Relaxed structures: Fm-3m BaO(100) on Fm-3m Mg2Ge(111)

6 cells of BaO(100) on 5 of Mg2Ge(111), with [01-1] along [1-21]; the film is strained by −0.4% and −4.2% in the plane and +1.8% along its normal. The learned potential PET-MAD placed the film on the substrate, for up to three pairs of terminations. DFT then relaxed up to 6 Å on each side of the interface, with the rest of the substrate held and the rest of the film rigid, and the same atoms of each slab alone.

The interface (42 Ba, 35 Ge, 70 Mg and 42 O atoms), relaxed in r2SCAN+rVV10:
189
Lattice="0 7.7679 0 -11.2121 -3.884 0 0 0 56" pbc="T T F"
Mg -6.728 -1.293 6.506
Mg -8.97 2.59 6.506
Mg -4.485 2.59 6.506
Mg -0.001 2.59 6.506
Mg -2.243 6.474 6.506
Ge -8.971 0 7.209
Ge -4.486 0 7.209
Ge -0.002 0 7.209
Ge -6.729 3.884 7.209
Ge -2.244 3.884 7.209
Mg -8.969 -2.589 8.207
Mg -6.726 1.295 8.207
Mg -2.242 1.295 8.207
Mg -4.484 5.179 8.207
Mg 0.001 5.179 8.207
Mg -8.968 0 10.006
Mg -4.484 0 10.006
Mg -11.211 3.884 10.006
Mg -6.726 3.884 10.006
Mg -2.241 3.884 10.006
Ge -8.97 -2.589 10.947
Ge -6.727 1.295 10.947
Ge -2.242 1.295 10.947
Ge -4.485 5.179 10.947
Ge 0 5.179 10.947
Mg -6.727 -1.295 11.846
Mg -8.97 2.589 11.846
Mg -4.485 2.589 11.846
Mg 0 2.589 11.846
Mg -2.242 6.473 11.846
Mg -8.97 -2.589 13.677
Mg -6.727 1.295 13.677
Mg -2.242 1.295 13.677
Mg -4.485 5.179 13.677
Mg 0 5.179 13.677
Ge -6.727 -1.295 14.593
Ge -8.97 2.589 14.593
Ge -4.485 2.589 14.593
Ge 0 2.589 14.593
Ge -2.242 6.473 14.593
Mg -8.97 0 15.508
Mg -4.485 0 15.508
Mg 0 0 15.508
Mg -6.727 3.884 15.508
Mg -2.242 3.884 15.508
Mg -6.727 -1.295 17.339
Mg -8.97 2.589 17.339
Mg -4.485 2.589 17.339
Mg 0 2.589 17.339
Mg -2.242 6.473 17.339
Ge -8.97 0 18.255
Ge -4.485 0 18.255
Ge 0 0 18.255
Ge -6.727 3.884 18.255
Ge -2.242 3.884 18.255
Mg -8.97 -2.589 19.17
Mg -6.727 1.295 19.17
Mg -2.242 1.295 19.17
Mg -4.485 5.179 19.17
Mg 0 5.179 19.17
Mg -8.97 0 21.001
Mg -4.485 0 21.001
Mg 0 0 21.001
Mg -6.727 3.884 21.001
Mg -2.242 3.884 21.001
Ge -8.97 -2.589 21.916
Ge -6.727 1.295 21.916
Ge -2.242 1.295 21.916
Ge -4.485 5.179 21.916
Ge 0 5.179 21.916
Mg -6.727 -1.295 22.832
Mg -8.97 2.589 22.832
Mg -4.485 2.589 22.832
Mg 0 2.589 22.832
Mg -2.242 6.473 22.832
Mg -8.97 -2.589 24.663
Mg -6.727 1.295 24.663
Mg -2.242 1.295 24.663
Mg -4.485 5.179 24.663
Mg 0 5.179 24.663
Ge -6.731 -1.282 25.583
Ge -8.957 2.584 25.581
Ge -4.482 2.601 25.584
Ge 0 2.586 25.56
Ge -2.256 6.468 25.581
Mg -8.986 0.006 26.537
Mg -4.494 0.026 26.511
Mg -6.719 3.91 26.51
Mg -2.227 3.889 26.537
Mg -0.001 7.72 26.476
Mg -6.773 -1.202 28.324
Mg -0.002 2.459 28.252
Mg -4.443 2.684 28.326
Mg -8.829 2.614 28.354
Mg -2.387 6.495 28.355
Ge -0.001 7.744 29.192
Ge -4.424 0.037 29.282
Ge -6.791 3.921 29.282
Mg 0 5.167 29.281
Ge -8.935 0.023 29.364
Ge -2.277 3.905 29.362
Mg -9.126 -2.563 30.272
Mg -2.09 1.321 30.272
Mg -6.238 1.483 30.379
Mg -4.985 5.373 30.382
O -9.349 -2.496 32.292
O -1.872 1.388 32.291
Ba -0.006 3.442 32.335
O -5.866 1.457 32.368
O -5.357 5.344 32.371
Ba -0.006 7.132 32.517
Ba -7.56 -0.519 32.6
Ba -3.664 3.366 32.596
Ba -3.696 -0.49 32.707
Ba -7.529 3.389 32.704
O -9.331 1.434 33.008
O -1.895 5.318 33.008
Ba -9.373 -2.458 35.417
O -7.445 -0.584 35.367
O -3.791 -0.445 35.45
Ba -5.667 1.43 35.441
Ba -1.853 1.426 35.417
O -3.781 3.3 35.364
O -7.436 3.439 35.448
Ba -5.559 5.314 35.439
Ba -9.396 1.401 35.482
O -0.007 3.295 35.468
Ba -1.832 5.285 35.481
O -0.007 7.312 35.451
O -9.35 -2.459 38.246
Ba -7.482 -0.517 38.246
Ba -3.744 -0.517 38.246
O -9.35 1.425 38.246
O -5.613 1.425 38.246
O -1.876 1.425 38.246
Ba -7.482 3.367 38.246
Ba -3.744 3.367 38.246
Ba -0.007 3.367 38.246
O -5.613 5.309 38.246
O -1.876 5.309 38.246
Ba -0.007 7.251 38.246
Ba -9.35 -2.459 41.054
O -7.482 -0.517 41.054
O -3.744 -0.517 41.054
Ba -9.35 1.425 41.054
Ba -5.613 1.425 41.054
Ba -1.876 1.425 41.054
O -7.482 3.367 41.054
O -3.744 3.367 41.054
O -0.007 3.367 41.054
Ba -5.613 5.309 41.054
Ba -1.876 5.309 41.054
O -0.007 7.251 41.054
O -9.35 -2.459 43.861
Ba -7.482 -0.517 43.861
Ba -3.744 -0.517 43.861
O -9.35 1.425 43.861
O -5.613 1.425 43.861
O -1.876 1.425 43.861
Ba -7.482 3.367 43.861
Ba -3.744 3.367 43.861
Ba -0.007 3.367 43.861
O -5.613 5.309 43.861
O -1.876 5.309 43.861
Ba -0.007 7.251 43.861
Ba -9.347 -2.457 46.683
Ba -9.347 1.427 46.683
Ba -5.61 1.427 46.683
Ba -1.873 1.427 46.683
Ba -5.61 5.311 46.683
Ba -1.873 5.311 46.683
O -7.484 -0.514 46.75
O -3.747 -0.514 46.75
O -7.484 3.37 46.75
O -3.747 3.37 46.75
O -0.009 3.37 46.75
O -0.009 7.254 46.75
O -9.352 -2.466 49.303
O -9.352 1.418 49.303
O -5.615 1.418 49.303
O -1.878 1.418 49.303
O -5.615 5.302 49.303
O -1.878 5.302 49.303
Ba -7.48 -0.519 49.472
Ba -3.743 -0.519 49.472
Ba -7.48 3.365 49.472
Ba -3.743 3.365 49.472
Ba -0.005 3.365 49.472
Ba -0.005 7.249 49.472

The strained slab of Fm-3m BaO(100) alone (42 Ba and 42 O atoms), relaxed in r2SCAN+rVV10:
84
Lattice="0 7.7679 0 -11.2121 -3.884 0 0 0 30.24" pbc="T T F"
Ba -7.484 -0.496 6.714
Ba -3.747 -0.502 6.714
Ba -7.484 3.388 6.714
Ba -3.747 3.382 6.714
Ba -0.01 3.383 6.714
Ba -0.01 7.266 6.714
O -9.357 -2.443 6.873
O -9.357 1.439 6.873
O -5.62 1.441 6.873
O -1.882 1.44 6.873
O -5.62 5.324 6.873
O -1.882 5.325 6.873
O -7.485 -0.499 9.399
O -3.748 -0.5 9.398
O -7.485 3.385 9.399
O -3.748 3.384 9.398
O -0.011 3.384 9.399
O -0.01 7.268 9.398
Ba -9.354 -2.442 9.497
Ba -9.353 1.442 9.497
Ba -5.616 1.442 9.497
Ba -1.879 1.44 9.497
Ba -5.616 5.326 9.497
Ba -1.878 5.324 9.497
O -9.353 -2.442 12.318
Ba -7.484 -0.5 12.318
Ba -3.747 -0.5 12.318
O -9.353 1.442 12.318
O -5.616 1.442 12.318
O -1.878 1.442 12.318
Ba -7.484 3.384 12.318
Ba -3.747 3.384 12.318
Ba -0.01 3.384 12.318
O -5.616 5.326 12.318
O -1.878 5.326 12.318
Ba -0.01 7.268 12.318
Ba -9.353 -2.442 15.126
O -7.484 -0.5 15.126
O -3.747 -0.5 15.126
Ba -9.353 1.442 15.126
Ba -5.616 1.442 15.126
Ba -1.878 1.442 15.126
O -7.484 3.384 15.126
O -3.747 3.384 15.126
O -0.01 3.384 15.126
Ba -5.616 5.326 15.126
Ba -1.878 5.326 15.126
O -0.01 7.268 15.126
O -9.353 -2.442 17.934
Ba -7.484 -0.5 17.934
Ba -3.747 -0.5 17.934
O -9.353 1.442 17.934
O -5.616 1.442 17.934
O -1.878 1.442 17.934
Ba -7.484 3.384 17.934
Ba -3.747 3.384 17.934
Ba -0.01 3.384 17.934
O -5.616 5.326 17.934
O -1.878 5.326 17.934
Ba -0.01 7.268 17.934
Ba -9.35 -2.44 20.755
O -7.487 -0.496 20.822
O -3.749 -0.496 20.822
Ba -9.35 1.444 20.755
Ba -5.612 1.444 20.755
Ba -1.875 1.444 20.755
O -7.487 3.388 20.822
O -3.749 3.388 20.822
O -0.012 3.388 20.822
Ba -5.612 5.328 20.755
Ba -1.875 5.328 20.755
O -0.012 7.272 20.822
O -9.355 -2.448 23.375
O -9.355 1.436 23.375
O -5.617 1.436 23.375
O -1.88 1.436 23.375
O -5.617 5.32 23.375
O -1.88 5.32 23.375
Ba -7.483 -0.502 23.544
Ba -3.745 -0.502 23.544
Ba -7.483 3.382 23.544
Ba -3.745 3.382 23.544
Ba -0.008 3.382 23.544
Ba -0.008 7.266 23.544
